Relaxed surfaces of Y5Ga2O2 (Imma)

Miller indices refer to the conventional cell with roughly a = 6.6 Å, b = 18.2 Å, c = 6.6 Å. A slab's termination, or an adsorbate's site, needn't be the most stable one. Unless it was free, the lattice is the bulk crystal's, which may come from another functional.

A (010) slab (8 Ga, 8 O and 20 Y atoms), relaxed in r2SCAN with the first 16 atoms held:
36
Lattice="6.6189 0 0 0 6.5835 0 0 0 31.4988" pbc="T T F"
O 0 0 12.211
O 3.309 3.292 12.211
Y 1.655 4.938 12.556
Y 4.964 4.938 12.556
Ga 0 3.5 14.511
Ga 3.309 6.375 14.511
Y 0 0.592 14.727
Y 3.309 2.7 14.727
O 3.309 3.413 16.772
Y 1.655 4.938 16.772
Y 4.964 4.938 16.772
O 0 6.462 16.772
Y 0 0.592 18.818
Y 3.309 2.7 18.818
Ga 0 3.5 19.033
Ga 3.309 6.375 19.033
O 0 0.27 7.723
O 3.309 3.022 7.723
Y 1.655 1.646 7.936
Y 4.964 1.646 7.936
Y 3.309 3.894 9.683
Y 0 5.982 9.683
Ga 3.309 0.181 9.94
Ga 0 3.111 9.94
Y 1.655 1.646 11.887
Y 4.964 1.646 11.887
Y 1.655 4.938 21.124
Y 4.964 4.938 21.124
O 0 0.038 21.335
O 3.309 3.254 21.335
Y 1.655 1.646 21.582
Y 4.964 1.646 21.582
Ga 0 3.373 23.397
Ga 3.309 6.502 23.397
Y 3.309 3.523 23.821
Y 0 6.352 23.821

A (011) slab (16 Ga, 16 O and 40 Y atoms), relaxed in r2SCAN with the first 26 atoms held:
72
Lattice="10.2471 0 0 -4.2753 12.5283 0 0 0 27.6853" pbc="T T F"
Y 0.301 1.851 12.178
O 4.01 4.865 12.18
Y -0.768 4.983 12.178
Y 6.06 5.565 12.157
Y -1.837 8.115 12.178
O 1.872 11.129 12.18
Y -2.905 11.247 12.178
Y 3.923 11.829 12.157
Ga 3.038 1.037 12.866
Ga 0.9 7.301 12.866
Y 2.418 4.322 13.545
Y 0.28 10.586 13.545
O -0.011 3.493 13.843
O -2.149 9.757 13.843
Y 7.806 2.664 14.14
Y 5.669 8.928 14.14
Ga 7.186 5.949 14.819
Ga 5.049 12.213 14.819
Y 4.164 1.421 15.529
Y 0.745 2.003 15.508
O 6.214 2.121 15.505
Y -0.324 5.135 15.508
Y 2.026 7.685 15.529
Y -1.393 8.267 15.508
O 4.077 8.385 15.505
Y -2.462 11.399 15.508
O 7.823 2.686 7.887
Y 5.913 1.837 7.965
Y 3.722 8.19 8.082
Ga 5.044 5.44 8.806
Ga 2.938 11.595 8.814
Y 9.051 1.428 9.147
Y 7.805 4.472 9.114
O 4.142 1.424 9.247
Y 6.931 7.641 9.206
Y 5.706 10.821 9.16
O 1.992 7.699 9.254
Y -0.043 6.905 9.534
Y 2.125 0.648 9.557
Ga -1.171 10.106 10.047
Ga 1.019 3.86 10.098
Y 4.067 3.247 10.598
Y 1.855 9.484 10.67
O 0.031 0.011 10.799
Y 5.18 0.124 10.819
O -2.111 6.298 10.789
Y 2.989 6.36 10.841
Ga 7.182 2.486 11.334
Ga 5.008 8.75 11.259
Ga 3.078 4.5 16.427
Ga 0.905 10.764 16.352
Y 5.097 6.89 16.844
Y 7.182 0.597 16.866
O 2.084 0.71 16.886
O -0.05 6.952 16.896
Y 6.232 3.767 17.016
Y 4.02 10.003 17.087
Ga -0.99 3.144 17.638
Ga -3.179 9.39 17.588
Y -0.011 0.073 18.128
Y -2.118 6.345 18.151
O 6.094 5.551 18.431
O 3.944 11.826 18.438
Y 2.38 2.429 18.525
Y 1.156 5.609 18.479
Y -0.964 11.822 18.538
Y 0.282 8.778 18.572
Ga 5.149 1.655 18.871
Ga 3.043 7.81 18.879
Y 4.364 5.06 19.603
Y 2.174 11.413 19.72
O 0.263 10.564 19.799

A (110) slab (8 Ga, 8 O and 20 Y atoms), relaxed in r2SCAN with the first 14 atoms held:
36
Lattice="6.5835 0 0 -3.2918 9.704 0 0 0 26.9598" pbc="T T F"
Y 1.646 0.24 11.415
O 3.413 5.416 11.532
Y 4.938 0.888 11.65
Y 2.7 7.339 12.23
Ga -0.208 7.542 12.303
O 0 0 13.088
Y -1.646 4.852 13.088
Ga 3.5 2.162 13.872
Y 0.592 2.365 13.946
Y -1.646 8.816 14.526
O -0.121 4.288 14.643
Y 1.646 9.464 14.761
Y 0.592 6.211 15.341
Ga 3.5 6.413 15.414
Ga 3.319 3.965 7.848
Y 1.791 1.271 8.119
Y 0.525 4.601 8.125
Y 4.976 1.777 8.479
O -0.318 6.477 8.512
Y 0.437 8.299 9.256
Ga 3.268 8.867 9.358
Y 4.378 6.136 9.519
O 3.268 1.065 10.051
Ga -0.173 3.19 10.773
Y 2.768 3.418 10.816
Y 4.869 3.78 16.119
O 0.014 8.608 16.208
Ga -0.066 0.922 16.861
Y 2.842 1.248 17.128
Y -1.684 7.722 17.809
O 3.726 3.051 18.008
Y 1.582 8.288 18.025
Ga -0.104 5.311 18.263
Y 2.788 5.08 18.482
O 3.138 7.145 18.893
Y 5.663 2.621 18.984

A (141) slab (16 Ga, 16 O and 40 Y atoms), relaxed in r2SCAN with the first 29 atoms held:
72
Lattice="9.3355 0 0 4.7177 13.0524 0 0 0 28.5994" pbc="T T F"
Y 11.694 9.473 12.422
Ga 6.842 0.044 12.579
O 9.25 3.249 12.609
Ga 11.535 6.543 12.552
O 4.753 3.126 12.729
Y 7.002 3.188 12.669
O 4.693 9.714 12.669
O 9.361 9.714 12.669
Ga 7.161 6.332 12.758
Ga 7.186 12.885 12.786
Y 7.027 9.955 12.915
Y 4.25 4.918 13.839
Y 9.348 7.804 14.053
Y 4.275 11.772 14.174
Y 4.655 1.519 14.3
Y 9.753 4.317 14.425
Y 4.68 8.286 14.546
Y 9.778 11.172 14.761
Y 7.002 6.135 15.684
Ga 6.842 3.204 15.814
Ga 6.867 9.758 15.841
O 4.668 6.375 15.931
O 9.336 6.375 15.931
Y 7.027 12.902 15.931
O 9.275 12.963 15.871
Ga 2.468 2.993 16.02
Ga 11.829 9.547 16.048
O 4.778 12.84 15.991
Y 11.669 6.616 16.177
Y 8.314 5.632 7.872
Y 5.015 8.492 8.043
Y 9.48 2.018 8.195
Y 5.063 4.723 8.573
Y 7.163 12.816 9.112
Ga 2.305 3.553 9.201
O 4.559 6.722 9.265
Y 6.847 0.262 9.547
Ga 7.283 3.195 9.543
O 9.4 6.47 9.451
Y 11.664 6.658 9.467
Ga 11.757 9.641 9.46
O 0.136 0.205 9.581
O 4.577 0.167 9.637
Ga 6.945 9.886 9.626
Y 8.956 8.234 10.668
Y 4.622 11.192 10.709
Y 4.183 2.057 10.886
Y 9.442 4.828 11.049
Y 5.114 7.694 11.217
Y 9.394 11.578 11.206
Y 9.708 1.395 11.561
Y 8.962 1.623 17.092
Y 4.63 4.524 17.37
Y 4.568 11.181 17.464
Y 5.193 0.951 17.713
Y 8.741 8.332 17.695
Y 9.447 4.917 17.908
Y 5.001 7.832 17.984
Ga 6.997 6.038 18.775
O 4.762 2.83 18.92
Y 2.526 2.832 19.037
O 9.216 2.914 19.044
Ga 2.482 6.312 19.017
Ga 6.678 12.976 18.992
Y 11.573 9.332 19.119
O 4.524 9.654 19.179
O 9.441 9.654 19.245
Y 6.864 3.27 19.449
Ga 11.88 12.609 19.602
Y 8.868 11.476 20.056
Y 9.295 1.268 20.518
Y 5.16 10.908 20.709

A (101) slab (12 Ga, 12 O and 30 Y atoms), relaxed in r2SCAN with the first 18 atoms held:
54
Lattice="9.3355 0 0 -4.6678 9.1223 0 0 0 27.5363" pbc="T T F"
Y 4.2 2.515 12.318
Y 4.2 6.607 12.318
O 4.618 0 12.737
O 9.286 0 12.737
Y 6.952 0.345 12.737
O -0.135 4.561 12.651
Y 6.952 4.561 12.737
Y -2.384 8.778 12.737
O 4.703 4.561 12.823
Y 0.367 2.515 13.157
Y 0.367 6.607 13.157
Ga 6.792 2.3 14.924
Ga -2.543 6.822 14.924
Y 4.605 0.345 15.071
Y 4.605 4.561 15.071
Y 4.605 8.778 15.071
Ga 2.418 2.3 15.219
Ga 2.418 6.822 15.219
Y -0.41 2.437 7.81
Y -0.41 6.685 7.81
Y 2.365 0.373 7.909
Y 2.365 8.749 7.909
O 4.568 4.561 7.987
O 4.651 0.025 8.106
O 0.064 4.561 8.088
Y 2.412 4.561 8.113
O 4.651 9.097 8.106
Y 5.174 2.552 8.39
Y 5.174 6.57 8.39
Ga 2.183 2.243 10.179
Ga 2.183 6.879 10.179
Y 0.001 0.296 10.392
Y -0.008 4.561 10.401
Y 0.001 8.826 10.392
Ga 7.161 2.3 10.524
Ga -2.175 6.822 10.524
Y -0.514 2.463 17.153
Y -0.514 6.659 17.153
O 4.407 4.561 17.283
O 4.615 0.064 17.417
Y 2.162 4.561 17.419
O 4.615 9.058 17.417
Y 2.256 0.307 17.466
Y 2.256 8.815 17.466
O -0.09 4.561 17.697
Y 4.922 2.512 17.772
Y 4.922 6.61 17.772
Ga 2.085 2.332 19.412
Ga 2.085 6.791 19.412
Ga 7.097 2.022 19.568
Ga -2.238 7.1 19.568
Y -0.028 0.108 19.855
Y -0.375 4.561 19.854
Y -0.028 9.014 19.855

A (031) slab (24 Ga, 24 O and 60 Y atoms), relaxed in r2SCAN with the first 38 atoms held:
108
Lattice="13.2377 0 0 3.3094 13.4438 0 0 0 28.7017" pbc="T T F"
O 6.619 4.836 12.117
O 13.238 4.836 12.117
Ga 6.619 8.662 12.52
Ga 13.238 8.662 12.52
Y 3.309 9.395 12.905
Y 9.928 9.395 12.905
Y 1.655 6.279 12.981
Y 4.964 6.279 12.981
Y 8.274 6.279 12.981
Y 11.583 6.279 12.981
O 6.619 12.856 13.316
O 13.238 12.856 13.316
Ga 3.309 3.123 13.665
Ga 9.928 3.123 13.665
Y 6.619 10.944 14.335
Y 13.238 10.944 14.335
Y 1.655 0.532 14.351
Y 4.964 0.532 14.351
Y 8.274 0.532 14.351
Y 11.583 0.532 14.351
Y 6.619 3.564 14.366
Y 13.238 3.564 14.366
O 3.309 7.254 14.351
O 9.928 7.254 14.351
Ga 3.309 11.385 15.036
Ga 9.928 11.385 15.036
O 6.619 1.652 15.385
O 13.238 1.652 15.385
Y 4.964 8.229 15.721
Y 8.274 8.229 15.721
Y 11.583 8.229 15.721
Y 14.892 8.229 15.721
Y 3.309 5.112 15.797
Y 9.928 5.112 15.797
Ga 6.619 5.846 16.181
Ga 13.238 5.846 16.181
O 6.619 9.672 16.584
O 13.238 9.672 16.584
Y 3.058 4.083 8.26
Y 9.787 4.262 8.289
Y 4.89 1.335 8.367
Y 8.251 1.27 8.435
Y 11.486 1.268 8.4
O 16.373 13.258 8.357
Ga 13.291 3.579 8.521
Ga 6.606 3.734 8.475
Y 1.642 0.873 8.573
O 13.471 8.076 9.098
O 6.69 8.307 9.15
Ga 7.211 12.067 9.084
Ga 13.007 12.198 9.123
Y 8.683 8.909 9.645
O 3.286 2.257 9.842
O 9.852 2.409 9.831
Y 2.165 8.515 9.816
Y 13.036 6.156 9.912
Y 6.373 6.352 9.932
Y 12.215 9.583 10.014
Y 5.624 9.892 10.138
Y 15.909 12.085 10.087
Y 9.883 12.242 10.32
Ga 3.318 5.998 10.466
Ga 9.932 6.277 10.45
O 3.475 10.099 10.719
O 10.15 10.106 10.81
Y 4.923 3.455 11.13
Y 8.199 3.489 11.135
Y 1.599 3.362 11.161
Y 11.539 3.425 11.162
Y 3.352 0.338 11.347
Y 9.834 0.46 11.388
Ga 13.203 0.991 11.757
Ga 6.611 1.168 11.857
Ga 13.245 13.34 16.844
Ga 3.344 0.073 16.945
Y 6.713 0.604 17.314
Y 13.195 0.726 17.355
Y 5.02 11.146 17.541
Y 8.317 11.083 17.54
Y 11.658 11.019 17.566
Y 14.934 11.053 17.572
O 9.707 4.401 17.892
O 3.144 4.409 17.983
Ga 3.301 8.51 18.236
Ga 9.924 8.231 18.251
Y 9.973 2.266 18.381
Y 3.947 2.423 18.615
Y 14.233 4.616 18.564
Y 7.642 4.925 18.688
Y 13.483 8.156 18.77
Y 6.821 8.351 18.79
Y 4.454 5.993 18.886
O 10.005 12.099 18.87
O 3.333 12.251 18.859
Y 11.173 5.599 19.057
Ga 6.849 2.31 19.578
Ga 12.646 2.441 19.618
O 13.167 6.201 19.552
O 6.386 6.432 19.604
Y 1.668 0.191 20.129
Ga 13.251 10.774 20.227
Ga 6.565 10.929 20.18
O 3.483 1.25 20.345
Y 8.371 13.24 20.301
Y 11.605 13.238 20.267
Y 14.966 13.173 20.334
Y 10.07 10.245 20.413
Y 3.561 10.425 20.441

A (121) slab (24 Ga, 24 O and 60 Y atoms), relaxed in r2SCAN with the first 40 atoms held:
108
Lattice="10.2471 0 0 -0.0455 18.671 0 0 0 27.766" pbc="T T F"
Y 0.303 0.443 11.805
Y 0.28 9.779 11.805
Ga 5.071 2.506 11.932
Ga 5.049 11.841 11.932
Ga 4.926 6.879 12.194
Ga 4.904 16.215 12.194
Y 10.159 4.275 12.552
Y 10.136 13.611 12.552
Y 6.74 4.697 12.954
O 1.962 4.783 13.034
Y 6.717 14.032 12.954
O 1.939 14.119 13.034
Y 1.917 7.031 13.111
Y 1.894 16.367 13.111
O 1.872 9.28 13.187
O 1.85 18.615 13.187
Y 7.365 0.03 13.268
Y 7.342 9.366 13.268
Y 3.945 0.452 13.669
Y 3.923 9.787 13.669
Ga 9.155 7.183 14.027
Ga 9.132 16.519 14.027
Ga 9.033 2.222 14.29
Ga 9.01 11.557 14.29
Y 3.554 4.284 14.416
Y 3.531 13.62 14.416
Y 5.671 7.04 15.031
Y 5.648 16.376 15.031
Y 0.871 0.04 15.188
O 5.995 0.04 15.188
O 5.983 4.707 15.188
Y 0.848 9.375 15.188
O 5.972 9.375 15.188
O 5.96 14.043 15.188
Y 6.296 2.374 15.345
Y 6.273 11.71 15.345
Y 8.413 5.131 15.961
Y 8.39 14.466 15.961
Ga 2.934 7.193 16.087
Ga 2.911 16.529 16.087
Ga 7.197 2.267 8.241
Ga 7.23 11.757 8.227
Ga 8.052 6.98 8.267
Ga 7.573 16.327 8.279
Y 4.208 2.23 8.52
Y 3.839 16.246 8.479
Y 4.153 11.788 8.614
Y 9.442 0.082 8.693
Y 9.54 9.46 8.677
O 4.315 9.671 8.867
O 4.172 18.507 8.854
Y 9.577 4.556 8.994
Y 9.577 13.945 8.967
O 4.122 14.125 8.999
O 4.21 4.262 9.074
Y 6.298 9.133 9.543
Y 6.179 4.893 9.566
Y 6.264 14.219 9.665
Ga 1.126 2.315 9.848
Ga 1.148 11.7 9.835
Y 6.23 18.362 9.775
Ga 1.074 16.407 10.053
Ga 0.884 6.972 10.222
Y 3.042 8.969 10.374
Y 2.999 18.61 10.65
Y 2.909 4.607 10.782
Y 7.954 2.324 10.894
Y 7.966 11.668 10.9
Y 2.927 13.908 10.937
O 8.341 0.029 11.018
O 8.289 9.387 10.999
O 8.245 4.635 11.115
Y 8.405 7.021 11.14
O 8.282 13.991 11.135
Y 8.551 16.342 11.114
Ga 2.849 11.58 16.418
Ga 2.817 2.263 16.479
Y 8.045 9.022 16.675
Y 8.032 18.338 16.688
Y 4.636 0.042 17.1
O 10.18 0.137 17.246
Y 4.711 9.413 17.24
O 10.11 9.501 17.21
Y 10.021 2.374 17.395
Y 5.193 4.67 17.398
Y 10.011 11.734 17.367
Y 5.178 13.96 17.423
O 9.785 4.616 17.641
O 9.785 13.994 17.622
Y 1.727 5.191 17.808
Y 1.717 14.505 17.799
Ga 6.724 6.956 18.171
Ga 7.04 11.704 18.198
Ga 6.664 16.324 18.211
Ga 6.942 2.281 18.314
Y 1.514 8.853 18.505
Y 1.563 18.262 18.53
O 3.612 4.789 19.038
O 3.582 14.005 19.045
O 3.588 9.247 19.217
Y 3.539 2.544 19.268
Y 8.358 4.825 19.26
Y 3.48 11.727 19.265
Y 8.355 14.169 19.261
O 3.95 18.484 19.331
Y 4.072 6.979 19.536
Y 3.961 16.163 19.647
Y 6.179 0.012 19.962
